Relaxed surfaces of TbNiP2 (I-4m2)

Miller indices refer to the conventional cell with roughly a = 3.8 Å, c = 9.2 Å. A slab's termination, or an adsorbate's site, needn't be the most stable one. Unless it was free, the lattice is the bulk crystal's, which may come from another functional.

A (103) slab (4 Ni, 8 P and 4 Tb atoms), relaxed in RPBE with the first 8 atoms held:
16
Lattice="3.8605 0 0 -1.9303 7.4185 0 0 0 23.5241" pbc="T T F"
Ni 0 5.854 10.103
P 0 3.623 10.404
Tb 1.93 1.392 10.706
P 1.93 6.579 11.008
Ni 0 2.841 12.516
P 0 0.609 12.817
Tb 0 5.797 13.119
P 1.93 3.565 13.421
Ni 1.93 1.378 7.914
P -0.001 6.615 7.994
Tb 1.93 4.559 8.403
P 0 2.307 8.465
Ni 1.93 7.204 14.967
P 1.931 4.92 15.24
Tb 0 2.705 15.41
P 1.93 0.626 15.577

A (103) slab (4 Ni, 8 P and 4 Tb atoms), relaxed in RPBE with the first 8 atoms held:
16
Lattice="3.8605 0 0 -1.9303 7.4185 0 0 0 23.5241" pbc="T T F"
Ni 1.93 1.378 6.664
P -0.001 6.615 6.744
P 0 2.307 7.215
Tb 1.93 4.559 7.153
Ni 0 5.854 8.853
P 0 3.623 9.154
Tb 1.93 1.392 9.456
P 1.93 6.579 9.758
Ni 0 2.849 11.251
P 0 0.627 11.603
Tb 0 5.85 11.953
P 1.931 3.603 12.114
Ni 1.93 7.217 13.757
P 1.93 4.915 13.989
Tb 0 2.718 14.133
P 1.93 0.644 14.353

A (103) slab (4 Ni, 8 P and 4 Tb atoms), relaxed in RPBE with the first 8 atoms held:
16
Lattice="3.8605 0 0 -1.9303 7.4185 0 0 0 23.5241" pbc="T T F"
P 1.93 0.626 6.697
Tb 0 2.705 6.864
P 1.931 4.92 7.034
Ni 1.93 7.204 7.307
P 1.93 3.565 8.853
Tb 0 5.797 9.155
P 0 0.609 9.457
Ni 0 2.841 9.758
P 1.93 6.539 11.255
Tb 1.93 1.347 11.619
P 0 3.607 11.902
Ni 0 5.872 12.149
P 0 2.318 13.844
Tb 1.93 4.576 13.869
P 0 6.632 14.265
Ni 1.93 1.395 14.396

A (103) slab with H added as an adsorbate (1 H, 8 Ni, 16 P and 8 Tb atoms), relaxed in RPBE with the first 16 atoms held:
33
Lattice="1.9303 7.4185 0 -7.721 0 0 0 0 23.5241" pbc="T T F"
P -5.791 0.626 6.697
P -1.93 0.626 6.697
Tb -3.86 2.705 6.864
Tb 0 2.705 6.864
P -5.79 4.92 7.034
P -1.93 4.92 7.034
Ni -5.791 7.204 7.307
Ni -1.93 7.204 7.307
P -5.791 3.565 8.853
P -1.93 3.565 8.853
Tb -3.861 5.797 9.155
Tb 0 5.797 9.155
P -3.861 0.609 9.457
P 0 0.609 9.457
Ni -3.861 2.841 9.758
Ni 0 2.841 9.758
P -1.93 6.544 11.255
P -5.789 6.554 11.263
Tb -5.791 1.366 11.59
Tb -1.929 1.356 11.624
P -3.858 3.628 11.885
P -0.004 3.61 11.901
Ni -3.86 5.891 12.158
Ni 0.002 5.873 12.155
P -3.885 2.35 13.828
Tb -5.792 4.524 13.83
P 0.002 2.325 13.874
Tb -1.926 4.559 13.879
P -3.89 6.602 14.292
P 0.003 6.682 14.298
Ni -5.787 1.359 14.365
Ni -1.961 1.475 14.383
H 1.443 6.54 14.716

A (103) slab with H added as an adsorbate (1 H, 8 Ni, 16 P and 8 Tb atoms), relaxed in RPBE with the first 16 atoms held:
33
Lattice="1.9303 7.4185 0 -7.721 0 0 0 0 23.5241" pbc="T T F"
Ni -5.791 1.378 6.664
Ni -1.93 1.378 6.664
P -3.861 6.615 6.744
P -0.001 6.615 6.744
P -3.86 2.307 7.215
P 0 2.307 7.215
Tb -5.791 4.559 7.153
Tb -1.93 4.559 7.153
Ni -3.861 5.854 8.853
Ni 0 5.854 8.853
P -3.861 3.623 9.154
P 0 3.623 9.154
Tb -5.791 1.392 9.456
Tb -1.93 1.392 9.456
P -5.791 6.579 9.758
P -1.93 6.579 9.758
Ni 0.001 2.845 11.249
Ni -3.864 2.851 11.252
P -3.847 0.627 11.605
P -0.018 0.625 11.604
Tb -3.861 5.862 11.975
Tb -0.001 5.853 11.952
P -5.793 3.638 12.106
P -1.931 3.62 12.107
Ni -5.826 7.222 13.738
Ni -1.898 7.219 13.739
P -5.793 4.929 13.994
P -1.924 4.92 13.995
Tb -3.855 2.726 14.11
Tb -0.009 2.725 14.108
P -1.931 0.649 14.382
P -5.792 0.569 14.572
H -5.793 0.075 15.92

A (103) slab (8 Ni, 16 P and 8 Tb atoms), relaxed in RPBE with the first 16 atoms held:
32
Lattice="1.9303 7.4185 0 -7.721 0 0 0 0 23.5241" pbc="T T F"
P -5.791 0.626 6.697
P -1.93 0.626 6.697
Tb -3.86 2.705 6.864
Tb 0 2.705 6.864
P -5.79 4.92 7.034
P -1.93 4.92 7.034
Ni -5.791 7.204 7.307
Ni -1.93 7.204 7.307
P -5.791 3.565 8.853
P -1.93 3.565 8.853
Tb -3.861 5.797 9.155
Tb 0 5.797 9.155
P -3.861 0.609 9.457
P 0 0.609 9.457
Ni -3.861 2.841 9.758
Ni 0 2.841 9.758
P -5.792 6.538 11.242
P -1.928 6.541 11.281
Tb -5.797 1.361 11.595
Tb -1.923 1.362 11.607
P -3.837 3.625 11.887
P -0.031 3.598 11.912
Ni -3.865 5.884 12.156
Ni 0.006 5.875 12.165
P -3.828 2.357 13.843
P -0.006 2.259 13.874
Tb -5.791 4.448 13.867
Tb -1.934 4.639 13.86
P -4.156 6.627 14.259
P 0.296 6.631 14.268
Ni -5.741 1.348 14.357
Ni -1.952 1.354 14.383

A (103) slab with S added as an adsorbate (8 Ni, 16 P, 1 S and 8 Tb atoms), relaxed in RPBE with the first 16 atoms held:
33
Lattice="1.9303 7.4185 0 -7.721 0 0 0 0 23.5241" pbc="T T F"
P -5.791 0.626 6.697
P -1.93 0.626 6.697
Tb -3.86 2.705 6.864
Tb 0 2.705 6.864
P -5.79 4.92 7.034
P -1.93 4.92 7.034
Ni -5.791 7.204 7.307
Ni -1.93 7.204 7.307
P -5.791 3.565 8.853
P -1.93 3.565 8.853
Tb -3.861 5.797 9.155
Tb 0 5.797 9.155
P -3.861 0.609 9.457
P 0 0.609 9.457
Ni -3.861 2.841 9.758
Ni 0 2.841 9.758
P -1.936 6.542 11.23
P -5.797 6.521 11.316
Tb -1.931 1.384 11.541
Tb -5.788 1.362 11.572
P -3.877 3.609 11.889
P 0.014 3.625 11.906
Ni -3.849 5.858 12.178
Ni -0.02 5.88 12.198
P 0.01 2.171 13.721
P -3.918 2.301 13.828
Tb -5.818 4.551 13.922
Tb -1.919 4.349 13.964
P -0.553 6.723 14.205
Ni -5.812 1.311 14.348
Ni -1.956 1.382 14.338
P -3.446 6.614 14.259
S 0.013 5.36 15.778

A (103) slab with S added as an adsorbate (8 Ni, 16 P, 1 S and 8 Tb atoms), relaxed in RPBE with the first 16 atoms held:
33
Lattice="1.9303 7.4185 0 -7.721 0 0 0 0 23.5241" pbc="T T F"
Ni -5.791 1.378 6.664
Ni -1.93 1.378 6.664
P -3.861 6.615 6.744
P -0.001 6.615 6.744
P -3.86 2.307 7.215
P 0 2.307 7.215
Tb -5.791 4.559 7.153
Tb -1.93 4.559 7.153
Ni -3.861 5.854 8.853
Ni 0 5.854 8.853
P -3.861 3.623 9.154
P 0 3.623 9.154
Tb -5.791 1.392 9.456
Tb -1.93 1.392 9.456
P -5.791 6.579 9.758
P -1.93 6.579 9.758
Ni -0.002 2.84 11.265
Ni -3.861 2.851 11.263
P -3.874 0.623 11.578
P 0.009 0.607 11.601
Tb -3.869 5.85 11.932
Tb 0.005 5.799 11.884
P -5.788 3.609 12.105
P -1.935 3.501 12.204
Ni -5.79 7.227 13.749
Ni -1.936 7.274 13.714
P -1.923 5.004 13.922
P -5.797 4.928 13.982
Tb -3.848 2.782 14.276
Tb -0.019 2.774 14.266
P -5.795 0.688 14.365
P -1.932 0.553 14.468
S -1.932 1.911 16.131

A (103) slab with S added as an adsorbate (8 Ni, 16 P, 1 S and 8 Tb atoms), relaxed in RPBE with the first 16 atoms held:
33
Lattice="1.9303 7.4185 0 -7.721 0 0 0 0 23.5241" pbc="T T F"
P -5.791 0.626 6.697
P -1.93 0.626 6.697
Tb -3.86 2.705 6.864
Tb 0 2.705 6.864
P -5.79 4.92 7.034
P -1.93 4.92 7.034
Ni -5.791 7.204 7.307
Ni -1.93 7.204 7.307
P -5.791 3.565 8.853
P -1.93 3.565 8.853
Tb -3.861 5.797 9.155
Tb 0 5.797 9.155
P -3.861 0.609 9.457
P 0 0.609 9.457
Ni -3.861 2.841 9.758
Ni 0 2.841 9.758
P -1.93 6.537 11.29
P -5.79 6.576 11.277
Tb -5.791 1.364 11.569
Tb -1.93 1.365 11.585
P -3.803 3.622 11.876
P -0.059 3.61 11.878
Ni -3.882 5.887 12.195
Ni 0.023 5.882 12.203
Tb -5.787 4.418 13.748
P -3.841 2.347 13.831
P -0.009 2.299 13.797
Tb -1.933 4.551 13.856
Ni -5.773 1.429 14.336
P -3.925 6.673 14.328
P 0.066 6.679 14.333
Ni -1.936 1.435 14.367
S -5.79 6.354 15.543
